Relaxed surfaces of GeSiCa4 (P4/mmm)

Miller indices refer to the conventional cell with roughly a = 5.1 Å, c = 7.2 Å. A slab's termination, or an adsorbate's site, needn't be the most stable one. Unless it was free, the lattice is the bulk crystal's, which may come from another functional.

A (101) slab (8 Ca, 2 Ge and 2 Si atoms), relaxed in RPBE with the first 6 atoms held:
12
Lattice="5.1419 0 0 0 8.9069 0 0 0 21.3266" pbc="T T F"
Ca 0 0.019 6.3
Ca 2.571 4.439 6.297
Si 2.571 1.486 7.288
Ge 0 5.94 7.262
Ca 0 2.964 8.371
Ca 2.571 7.43 8.365
Ca 2.572 1.482 10.465
Ca 0 5.944 10.462
Si 2.571 7.424 11.54
Ge 0 2.973 11.569
Ca 2.57 4.474 12.534
Ca 0 8.888 12.527
